Relaxed structures from a DFT study of interstitial Si near the interface of SiO2 on Si3N4

They can include metastable forms and reference structures, such as a clean host or a free molecule. Learned potentials proposed many of the starting structures, and made any amorphous part.

A periodic cell (H11N81O75Si98, charge +4), relaxed in r2SCAN:
265
Lattice="11.3 0 0 0 11.3 0 0.0291 0.0511 25.4063" pbc="T T T"
O 6.088 10.19 0.075
Si 6.772 8.694 0.184
O 10.474 10.592 0.23
O 9.032 5.708 0.293
N 10.604 7.879 0.299
Si 3.083 9.656 0.279
N 1.644 6.418 0.383
Si 9.564 2.24 0.649
O 4.923 5.981 0.849
N 4.096 8.368 0.815
N 1.562 9.237 0.874
Si 2.029 1.204 1.018
O 10.834 3.16 1.119
Si 6.05 4.847 1.081
N 3.45 11.242 1.105
N 8.185 3.033 1.239
Si 9.9 6.655 1.211
Si 5.36 10.994 1.224
Si 3.473 3.817 1.382
N 6.164 1.069 1.621
N 9.258 0.866 1.824
O 2.785 2.403 1.763
N 5.085 3.573 1.818
N 6.579 8.037 1.809
Si 10.627 11.087 1.774
Si 1.536 6.187 2.033
N 0.751 0.787 2.118
Si 7.717 1.548 2.051
N 11.101 5.638 2.236
Si 4.967 8.413 2.34
N 2.587 4.894 2.353
N 7.061 5.313 2.432
Si 10.97 3.916 2.52
Si 1.252 9.203 2.586
Si 7.92 3.882 2.702
N 9.083 7.065 2.708
N 5.075 10.087 2.677
Si 5.484 2.184 2.787
N 10.926 9.77 2.821
Si 7.357 6.981 2.901
H 10.212 9.082 3.031
Si 3.71 11.018 3.034
N 1.523 7.576 3.086
N 7.091 2.521 3.431
H 3.747 6.811 3.513
N 0.81 3.281 3.592
N 9.519 4.1 3.559
N 2.352 10.141 3.568
N 4.319 1.246 3.719
Si 9.964 6.021 3.72
N 4.468 7.492 3.716
H 9.701 1.235 3.767
Si 0.733 1.549 3.763
Si 2.225 4.213 3.878
N 10.463 1.228 4.432
N 6.939 7.327 4.596
N 2.25 5.639 4.752
Si 1.445 7.082 4.765
N 1.946 1.098 4.905
N 11.117 6.559 4.86
N 3.296 3.521 5.009
Si 3.485 1.87 5.171
H 7.535 2.486 5.185
N 8.812 5.622 5.238
Si 5.306 7.215 5.208
Si 1.91 10.672 5.181
Si 9.199 3.935 5.371
N 0.36 10.329 5.737
Si 10.32 0.228 5.803
Si 3.255 5.01 5.948
N 8.163 2.772 5.957
N 4.828 5.673 5.988
Si 7.867 6.874 5.951
Si 10.207 6.237 6.212
N 2.011 7.75 6.241
N 3.153 10.171 6.258
N 8.965 10.606 6.346
H 5.605 10.729 6.423
H 0.105 4.191 6.494
N 10.43 4.482 6.638
N 9.322 7.581 6.616
N 5.152 8.301 6.57
N 4.181 1.572 6.706
Si 3.463 8.568 6.867
Si 4.34 11.176 7.002
N 10.811 0.898 7.269
Si 9.324 9.125 7.26
N 2.272 5.199 7.383
Si 5.757 5.278 7.429
N 6.98 6.52 7.351
Si 0.414 10.671 7.439
Si 7.492 2.538 7.571
N 6.081 3.563 7.602
Si 1.923 6.842 7.792
Si 7.963 10.956 7.79
N 6.816 0.942 7.907
Si 6.367 8.133 7.927
N 7.67 9.23 7.885
Si 4.691 2.576 8.12
N 10.823 9.389 8.115
N 1.684 0.24 8.181
N 0.605 3.201 8.263
Si 0.568 1.516 8.441
Si 10.299 3.825 8.382
N 3.256 7.716 8.375
N 8.976 2.769 8.496
Si 1.996 4.108 8.682
N 4.264 10.873 8.713
N 3.28 3.107 8.902
N 4.905 5.539 8.862
N 0.606 6.993 8.907
N 8.893 11.235 9.199
Si 5.691 0.408 9.287
Si 0.34 8.657 9.403
Si 4.354 7.013 9.524
N 5.676 8.129 9.52
Si 2.646 10.998 9.492
Si 9.434 1.506 9.646
H 5.278 4.955 9.605
N 10.224 4.976 9.596
N 5.132 1.908 9.723
N 1.783 9.563 9.927
N 11.124 1.32 9.988
N 1.733 4.875 10.191
H 9.38 4.965 10.156
Si 0.292 5.805 10.257
N 6.505 10.676 10.312
Si 3.599 2.328 10.47
N 2.449 1.025 10.689
Si 8.08 11.219 10.726
Si 5.914 9.161 10.9
N 8.464 1.63 11.016
H 8.854 7.109 11.047
N 10.982 8.71 10.959
N 3.897 6.496 11.085
Si 0.673 0.895 11.435
Si 2.959 5.034 11.418
Si 1.252 9.242 11.55
N 3.692 3.492 11.748
Si 10.007 7.584 11.827
N 11.202 6.283 11.868
O 7.114 8.776 11.944
N 4.508 9.193 11.937
N 1.002 10.717 12.315
N 8.748 10.797 12.258
Si 3.818 7.654 12.379
N 2.087 8.017 12.443
Si 9.112 1.214 12.545
N 10.819 1.64 12.62
O 2.242 5.413 12.824
O 5.622 4.754 12.954
Si 1.185 6.629 12.993
Si 7.491 9.959 13.053
N 6.134 11.079 13.056
Si 4.562 3.549 13.318
N 9.638 8.189 13.369
Si 4.651 10.27 13.36
O 5.437 2.244 13.606
H 10.241 8.967 13.623
O 3.302 11.158 13.552
O 8.07 1.665 13.716
N 4.685 7.062 13.791
O 7.481 6.762 13.905
Si 1.743 10.78 13.864
Si 6.538 1.159 14.004
Si 6.04 5.965 13.952
Si 0.148 1.923 14.179
O 1.254 3.086 14.211
O 0.847 6.899 14.552
Si 8.43 7.939 14.568
O 0.917 0.579 14.662
O 3.639 3.746 14.669
O 1.554 9.436 14.703
N 7.606 9.453 14.691
N 4.879 9.554 14.925
O 10.281 2.231 15.224
Si 4.544 7.928 15.291
O 6.211 5.154 15.351
O 6.414 0.537 15.508
Si 2.283 3.278 15.473
Si 1.554 8.033 15.501
Si 6.312 10.196 15.675
O 3.072 7.636 15.87
O 9.133 7.732 15.996
O 2.443 1.849 16.281
O 5.669 7.4 16.358
O 1.549 4.337 16.505
Si 10.239 1.985 16.821
O 10.527 5.747 16.845
Si 6.339 5.955 16.751
O 0.812 8.23 16.906
O 8.732 1.545 17.134
O 0.074 0.932 17.262
Si 9.316 6.73 17.251
O 6.159 9.947 17.273
Si 1.679 0.88 17.402
Si 0.226 4.627 17.443
O 7.837 6.053 17.362
O 1.968 10.558 17.518
O 10.594 3.33 17.612
O 5.45 5.137 17.786
Si 1.199 9.246 18.121
O 4.635 2.789 18.426
Si 7.943 1.783 18.513
O 7.245 3.242 18.571
Si 5.808 10.762 18.634
O 6.819 0.687 18.73
O 9.687 7.442 18.674
O 11.064 9.696 18.737
O 4.352 0.147 18.78
O 2.224 1.559 18.776
Si 5.773 3.894 18.75
O 0.612 5.066 18.945
Si 3.793 1.62 19.166
O 2.044 8.366 19.233
Si 9.97 8.793 19.518
O 9.032 1.502 19.674
O 8.545 9.505 19.78
O 6.002 9.814 19.947
O 5.714 4.566 20.223
O 3.797 6.496 20.221
Si 0.731 4.919 20.538
Si 2.472 7.412 20.48
O 3.888 2.045 20.733
O 1.792 3.731 20.826
Si 7.349 9.802 20.835
O 1.304 6.383 21.004
O 10.621 8.68 21.025
Si 4.787 5.545 21.097
Si 8.957 0.936 21.174
O 10.653 4.471 21.35
O 7.677 11.268 21.492
O 10.262 11.338 21.504
Si 3.111 3.176 21.568
O 2.885 8.405 21.732
O 8.962 2.305 22.046
O 3.95 4.495 22.028
O 5.71 6.48 22.036
O 7.227 8.684 22.022
Si 10.82 9.935 22.038
O 1.084 10.242 22.371
Si 10.026 3.447 22.455
Si 6.749 7.382 22.843
O 2.657 2.409 22.92
Si 2.152 9.175 22.913
O 11.233 2.589 23.136
O 8.033 6.476 23.301
O 10.044 9.468 23.398
O 9.217 4.205 23.668
Si 1.377 2.838 23.76
O 1.255 8.11 23.777
O 1.369 4.516 23.883
O 3.573 6.52 24.059
O 3.144 9.83 24.069
Si 8.249 5.277 24.353
N 6.042 7.792 24.387
Si 2.467 5.444 24.623
H 9.697 1.789 24.703
O 1.49 1.786 25.035
O 6.83 4.78 25.033
Si 9.864 9.311 24.961
Si 4.64 7.165 25.109
O 3.35 4.224 25.251
Si 0.98 7.953 25.335
O 8.343 9.03 25.354

A periodic cell (H11N81O75Si98, charge +2), relaxed in r2SCAN:
265
Lattice="11.3 0 0 0 11.3 0 0.0291 0.0511 25.4063" pbc="T T T"
O 6.077 10.155 0.078
Si 6.761 8.661 0.203
O 10.452 10.556 0.248
O 9.045 5.687 0.303
N 10.596 7.836 0.321
Si 3.08 9.631 0.284
N 1.653 6.397 0.368
Si 9.573 2.21 0.672
O 4.911 5.941 0.821
N 4.091 8.341 0.815
N 1.55 9.23 0.853
Si 2.018 1.169 1.016
O 10.826 3.144 1.137
Si 6.04 4.81 1.063
N 3.446 11.213 1.093
N 8.172 2.997 1.205
Si 5.34 10.964 1.223
Si 9.915 6.604 1.274
Si 3.455 3.788 1.382
N 6.145 1.04 1.598
O 2.779 2.367 1.748
N 9.243 0.834 1.83
N 5.071 3.534 1.779
N 6.571 8 1.813
Si 10.613 11.055 1.798
Si 7.699 1.524 2.033
Si 1.537 6.151 2.023
N 0.741 0.758 2.106
N 11.126 5.619 2.228
N 2.594 4.866 2.355
N 7.041 5.271 2.397
Si 4.964 8.381 2.353
Si 10.939 3.925 2.541
Si 1.265 9.178 2.579
Si 7.923 3.856 2.682
N 9.064 7.001 2.732
N 5.066 10.061 2.677
Si 5.473 2.16 2.768
N 10.937 9.727 2.82
Si 7.35 6.923 2.908
N 1.607 7.56 3.021
H 10.24 9.069 3.148
Si 3.713 11 3.064
N 7.069 2.5 3.388
N 9.477 4.069 3.53
H 3.735 6.814 3.548
N 0.807 3.262 3.569
N 2.345 10.132 3.574
N 4.318 1.234 3.724
N 4.488 7.467 3.726
H 9.673 1.279 3.809
Si 0.729 1.541 3.754
Si 2.206 4.206 3.894
Si 9.925 6.039 3.875
N 10.472 1.19 4.42
N 6.963 7.211 4.593
Si 1.451 7.096 4.71
N 2.231 5.635 4.753
N 11.112 6.746 4.79
N 1.944 1.096 4.898
N 3.284 3.524 5.022
Si 3.48 1.876 5.189
H 7.33 2.571 5.226
Si 5.346 7.174 5.215
Si 1.904 10.669 5.196
Si 9.218 3.867 5.365
N 8.95 5.573 5.356
Si 10.318 0.264 5.836
N 0.352 10.346 5.758
N 8.054 2.772 5.916
Si 7.98 6.838 5.943
Si 3.238 5.029 5.971
N 4.834 5.66 5.994
H 0.04 3.26 6.182
N 2.049 7.79 6.153
N 3.176 10.198 6.25
N 10.561 3.876 6.366
Si 10.587 6.565 6.445
N 9.316 7.778 6.387
N 8.938 10.699 6.378
N 5.175 8.3 6.546
H 5.611 10.738 6.482
N 4.187 1.594 6.725
Si 3.473 8.564 6.826
Si 4.338 11.197 7.031
Si 9.288 9.183 7.23
N 10.839 0.907 7.299
N 7.028 6.549 7.342
N 2.309 5.238 7.418
Si 5.786 5.31 7.433
Si 0.413 10.669 7.461
Si 7.51 2.568 7.562
N 6.098 3.599 7.646
Si 1.771 6.874 7.722
Si 7.955 11.006 7.82
N 6.8 0.98 7.946
Si 6.384 8.155 7.904
N 7.664 9.284 7.93
Si 4.725 2.612 8.148
Si 10.393 3.801 8.128
N 10.817 9.385 8.136
N 1.695 0.224 8.205
N 0.694 3.164 8.289
N 3.19 7.745 8.315
Si 0.598 1.51 8.477
N 8.997 2.799 8.47
Si 2.02 4.129 8.682
N 4.265 10.912 8.748
N 3.328 3.16 8.93
N 4.919 5.604 8.852
N 0.748 7.088 9.13
N 8.899 11.296 9.218
Si 5.696 0.445 9.309
N 10.31 4.977 9.376
Si 4.29 7.067 9.467
N 5.635 8.176 9.494
Si 0.347 8.705 9.462
Si 2.656 11.025 9.523
Si 9.434 1.585 9.647
H 5.311 5.059 9.615
H 9.371 5.15 9.715
N 5.146 1.937 9.77
N 11.121 1.332 10.016
N 1.786 9.623 9.994
N 1.712 4.837 10.216
Si 0.293 5.807 10.217
N 6.507 10.711 10.341
Si 3.606 2.367 10.479
N 2.451 1.067 10.71
Si 8.087 11.266 10.726
Si 5.9 9.186 10.877
N 8.466 1.677 11.035
H 8.856 7.158 11.004
N 10.964 8.789 11.017
N 3.859 6.535 11.056
Si 0.678 0.931 11.444
Si 2.936 5.06 11.404
Si 1.24 9.289 11.592
N 3.687 3.525 11.771
N 11.172 6.287 11.847
Si 10.007 7.607 11.806
O 7.087 8.794 11.948
N 4.496 9.219 11.943
N 8.734 10.831 12.27
Si 3.794 7.675 12.357
N 1 10.768 12.36
N 2.071 8.052 12.481
Si 9.103 1.246 12.554
N 10.809 1.665 12.649
O 2.233 5.447 12.825
O 5.634 4.764 12.955
Si 1.155 6.646 12.97
Si 7.475 9.982 13.039
N 6.118 11.1 13.079
Si 4.555 3.574 13.315
N 9.626 8.198 13.361
Si 4.637 10.283 13.361
O 5.426 2.27 13.642
H 10.198 9.011 13.576
O 3.297 11.177 13.602
O 8.062 1.684 13.742
N 4.681 7.075 13.778
Si 6.034 5.985 13.94
O 7.477 6.775 13.915
Si 1.732 10.813 13.895
Si 6.528 1.179 14.018
Si 0.141 1.946 14.193
O 1.253 3.106 14.226
O 0.813 6.912 14.541
Si 8.427 7.96 14.556
O 0.913 0.613 14.709
O 3.639 3.776 14.685
O 1.52 9.47 14.739
N 7.6 9.47 14.685
N 4.871 9.561 14.931
O 10.288 2.272 15.254
O 6.205 5.172 15.345
Si 4.528 7.933 15.276
O 6.406 0.549 15.526
Si 2.285 3.299 15.477
Si 1.531 8.04 15.482
Si 6.307 10.204 15.664
O 3.051 7.642 15.845
O 9.121 7.747 15.996
O 2.45 1.874 16.301
O 5.631 7.402 16.371
O 1.539 4.349 16.519
Si 6.322 5.965 16.744
Si 10.244 2 16.841
O 10.503 5.746 16.849
O 0.81 8.221 16.909
O 8.741 1.545 17.151
Si 9.299 6.744 17.245
O 0.076 0.947 17.288
O 6.171 9.945 17.27
Si 1.683 0.887 17.402
O 7.818 6.073 17.366
Si 0.216 4.64 17.451
O 1.963 10.56 17.522
O 10.591 3.339 17.65
O 5.452 5.123 17.78
Si 1.2 9.239 18.118
O 4.649 2.775 18.424
Si 7.95 1.773 18.528
O 7.255 3.235 18.588
Si 5.818 10.751 18.63
O 6.82 0.684 18.739
Si 5.78 3.888 18.749
O 9.677 7.448 18.672
O 11.068 9.689 18.745
O 4.36 0.136 18.781
O 2.235 1.548 18.784
O 0.606 5.092 18.948
Si 3.804 1.61 19.167
O 2.047 8.359 19.232
Si 9.97 8.791 19.526
O 9.036 1.477 19.688
O 8.547 9.509 19.786
O 6.006 9.803 19.945
O 5.714 4.563 20.218
O 3.798 6.491 20.224
Si 0.734 4.915 20.54
Si 2.473 7.409 20.485
O 3.901 2.04 20.731
O 1.808 3.731 20.798
Si 7.348 9.79 20.845
O 1.306 6.377 21.011
O 10.614 8.666 21.033
Si 4.792 5.54 21.101
Si 8.956 0.92 21.193
O 10.66 4.454 21.342
O 7.666 11.26 21.5
O 10.249 11.31 21.53
Si 3.111 3.168 21.564
O 2.88 8.399 21.733
O 8.964 2.297 22.047
O 3.956 4.483 22.021
O 5.726 6.471 22.026
O 7.227 8.667 22.022
Si 10.812 9.907 22.069
O 1.08 10.22 22.376
Si 10.032 3.438 22.463
O 2.65 2.393 22.902
Si 6.754 7.366 22.862
Si 2.144 9.151 22.93
O 11.242 2.571 23.118
O 8.042 6.466 23.308
O 10.047 9.43 23.422
O 9.226 4.208 23.656
Si 1.38 2.823 23.765
O 1.24 8.087 23.778
O 1.371 4.502 23.85
O 3.573 6.493 24.04
O 3.149 9.801 24.066
Si 8.261 5.269 24.374
N 6.031 7.772 24.386
Si 2.461 5.426 24.619
H 9.737 1.76 24.727
O 1.493 1.759 25.021
O 6.829 4.764 25.009
Si 9.859 9.264 24.993
Si 4.628 7.141 25.109
O 3.32 4.19 25.243
Si 0.969 7.927 25.346
O 8.326 8.993 25.334

A periodic cell (H11N81O75Si98, charge +3, net moment 1 μB), relaxed in r2SCAN:
265
Lattice="11.3 0 0 0 11.3 0 0.0291 0.0511 25.4063" pbc="T T T"
O 6.068 10.178 0.069
Si 6.755 8.684 0.187
O 10.457 10.577 0.241
O 9.026 5.704 0.297
N 10.586 7.863 0.315
Si 3.068 9.647 0.287
N 1.637 6.416 0.386
Si 9.566 2.227 0.662
O 4.908 5.965 0.83
N 4.082 8.359 0.816
N 1.545 9.234 0.877
Si 2.013 1.194 1.02
O 10.828 3.151 1.135
Si 6.034 4.832 1.066
N 3.437 11.234 1.1
N 8.173 3.017 1.215
Si 9.898 6.631 1.245
Si 5.341 10.985 1.218
Si 3.451 3.812 1.383
N 6.145 1.061 1.601
N 9.243 0.853 1.828
O 2.77 2.393 1.759
N 5.066 3.559 1.796
N 6.565 8.023 1.803
Si 10.613 11.076 1.788
Si 7.7 1.539 2.036
Si 1.517 6.177 2.039
N 0.737 0.781 2.117
N 11.096 5.631 2.23
Si 4.957 8.402 2.345
N 2.577 4.889 2.355
N 7.044 5.294 2.404
Si 10.951 3.925 2.534
Si 1.244 9.192 2.596
Si 7.913 3.872 2.683
N 9.066 7.034 2.726
N 5.064 10.08 2.672
Si 5.47 2.177 2.771
N 10.919 9.759 2.829
Si 7.344 6.955 2.893
Si 3.704 11.014 3.044
N 1.529 7.57 3.081
H 10.209 9.085 3.091
N 7.071 2.515 3.402
N 9.486 4.084 3.541
H 3.697 6.851 3.542
N 0.805 3.288 3.594
N 2.343 10.141 3.571
N 4.313 1.244 3.718
N 4.46 7.491 3.719
H 9.689 1.253 3.779
Si 0.728 1.558 3.764
Si 9.926 6.013 3.8
Si 2.22 4.223 3.891
N 10.462 1.234 4.43
N 6.931 7.273 4.572
N 2.28 5.654 4.753
Si 1.425 7.072 4.77
N 1.944 1.103 4.903
N 11.122 6.538 4.85
N 3.29 3.524 5.019
Si 3.483 1.874 5.178
H 7.435 2.487 5.2
Si 5.317 7.197 5.203
Si 1.904 10.676 5.187
N 8.857 5.589 5.303
Si 9.191 3.886 5.36
N 0.351 10.345 5.739
Si 10.316 0.259 5.816
N 8.112 2.737 5.93
Si 7.914 6.873 5.914
Si 3.264 5.019 5.963
N 4.845 5.665 5.992
N 2.009 7.765 6.233
N 3.163 10.182 6.249
H 0.113 3.853 6.281
Si 10.341 6.286 6.352
N 9.32 7.702 6.399
H 5.61 10.732 6.441
N 8.951 10.663 6.353
N 10.479 4.202 6.484
N 5.165 8.302 6.552
N 4.188 1.581 6.712
Si 3.471 8.568 6.847
Si 4.343 11.184 7.01
Si 9.31 9.145 7.201
N 10.824 0.908 7.282
N 7.016 6.542 7.332
N 2.298 5.221 7.403
Si 5.793 5.294 7.427
Si 0.407 10.669 7.443
Si 7.504 2.538 7.561
N 6.099 3.576 7.617
Si 1.902 6.862 7.79
Si 7.971 10.973 7.805
N 6.812 0.949 7.925
Si 6.389 8.143 7.908
N 7.68 9.253 7.896
Si 4.715 2.592 8.13
N 10.813 9.382 8.109
N 1.69 0.227 8.183
N 0.658 3.18 8.268
Si 10.346 3.801 8.251
N 3.259 7.735 8.357
Si 0.589 1.511 8.453
N 8.988 2.774 8.48
Si 2.014 4.114 8.681
N 4.269 10.887 8.724
N 3.313 3.134 8.913
N 4.936 5.566 8.857
N 0.687 7.042 9.009
N 8.902 11.262 9.21
Si 5.698 0.419 9.293
Si 0.337 8.682 9.418
N 10.27 4.972 9.474
Si 4.355 7.034 9.502
N 5.683 8.146 9.508
Si 2.653 11.007 9.498
Si 9.439 1.54 9.646
H 5.309 4.989 9.606
N 5.144 1.917 9.74
H 9.372 5.04 9.937
N 1.781 9.59 9.947
N 11.129 1.326 9.997
N 1.729 4.855 10.2
Si 0.298 5.805 10.227
N 6.511 10.692 10.325
Si 3.608 2.343 10.47
N 2.454 1.042 10.691
Si 8.089 11.241 10.725
Si 5.92 9.17 10.888
N 8.47 1.653 11.024
H 8.855 7.126 11.023
N 10.972 8.746 10.977
N 3.892 6.51 11.07
Si 0.68 0.911 11.434
Si 2.954 5.043 11.407
Si 1.246 9.262 11.558
N 3.693 3.503 11.756
N 11.191 6.284 11.847
Si 10.008 7.593 11.809
O 7.11 8.784 11.947
N 4.511 9.201 11.935
N 1.004 10.738 12.329
N 8.747 10.814 12.264
Si 3.811 7.662 12.364
N 2.083 8.032 12.449
Si 9.113 1.23 12.548
N 10.819 1.651 12.63
O 2.242 5.428 12.818
O 5.629 4.756 12.953
Si 1.174 6.636 12.973
Si 7.49 9.971 13.047
N 6.132 11.088 13.065
Si 4.56 3.558 13.315
N 9.635 8.188 13.361
Si 4.65 10.273 13.355
O 5.433 2.254 13.623
H 10.229 8.977 13.601
O 3.304 11.163 13.567
O 8.069 1.675 13.726
N 4.684 7.067 13.783
Si 6.037 5.973 13.944
O 7.479 6.766 13.908
Si 1.742 10.793 13.87
Si 6.537 1.167 14.008
Si 0.149 1.932 14.182
O 1.253 3.098 14.219
O 0.834 6.905 14.538
Si 8.431 7.946 14.559
O 0.923 0.594 14.677
O 3.64 3.758 14.674
O 1.54 9.45 14.713
N 7.607 9.46 14.687
N 4.878 9.556 14.923
O 10.286 2.243 15.233
O 6.208 5.161 15.347
Si 4.538 7.93 15.281
O 6.414 0.541 15.515
Si 2.285 3.289 15.474
Si 1.544 8.035 15.487
Si 6.312 10.198 15.667
O 3.063 7.639 15.855
O 9.13 7.737 15.993
O 2.445 1.862 16.291
O 5.652 7.401 16.361
O 1.548 4.346 16.511
Si 6.331 5.959 16.745
Si 10.241 1.99 16.827
O 10.516 5.746 16.845
O 0.812 8.225 16.902
O 8.735 1.549 17.14
Si 9.308 6.736 17.246
O 0.073 0.935 17.271
O 6.161 9.946 17.269
Si 1.679 0.882 17.401
Si 0.223 4.634 17.444
O 7.827 6.061 17.362
O 1.964 10.557 17.519
O 10.598 3.332 17.624
O 5.449 5.132 17.781
Si 1.196 9.241 18.116
O 4.636 2.785 18.428
Si 7.943 1.78 18.518
O 7.245 3.24 18.579
Si 5.809 10.759 18.629
O 6.817 0.686 18.729
Si 5.772 3.893 18.75
O 9.68 7.444 18.671
O 11.062 9.691 18.736
O 4.353 0.145 18.779
O 2.224 1.553 18.78
O 0.606 5.079 18.945
Si 3.792 1.617 19.168
O 2.039 8.363 19.233
Si 9.966 8.793 19.52
O 9.03 1.493 19.679
O 8.542 9.507 19.78
O 5.999 9.811 19.942
O 5.709 4.569 20.219
O 3.788 6.496 20.223
Si 0.726 4.918 20.538
Si 2.464 7.412 20.485
O 3.885 2.043 20.735
O 1.792 3.732 20.814
Si 7.344 9.798 20.836
O 1.296 6.382 21.007
O 10.612 8.676 21.028
Si 4.782 5.545 21.097
Si 8.951 0.932 21.181
O 10.648 4.465 21.343
O 7.665 11.267 21.492
O 10.249 11.327 21.515
Si 3.104 3.175 21.568
O 2.87 8.402 21.737
O 8.956 2.304 22.045
O 3.947 4.491 22.023
O 5.709 6.48 22.029
O 7.22 8.678 22.019
Si 10.808 9.924 22.053
O 1.074 10.233 22.375
Si 10.021 3.447 22.458
Si 6.742 7.378 22.85
O 2.646 2.41 22.916
Si 2.137 9.165 22.926
O 11.23 2.585 23.126
O 8.028 6.476 23.303
O 10.038 9.453 23.41
O 9.214 4.212 23.66
Si 1.369 2.838 23.765
O 1.235 8.104 23.785
O 1.356 4.517 23.872
O 3.556 6.513 24.051
O 3.131 9.82 24.074
Si 8.246 5.277 24.362
N 6.024 7.787 24.382
Si 2.448 5.444 24.628
H 9.721 1.777 24.717
O 1.481 1.779 25.031
O 6.819 4.774 25.015
Si 9.851 9.293 24.978
Si 4.622 7.158 25.107
O 3.32 4.214 25.249
Si 0.961 7.947 25.348
O 8.322 9.022 25.339
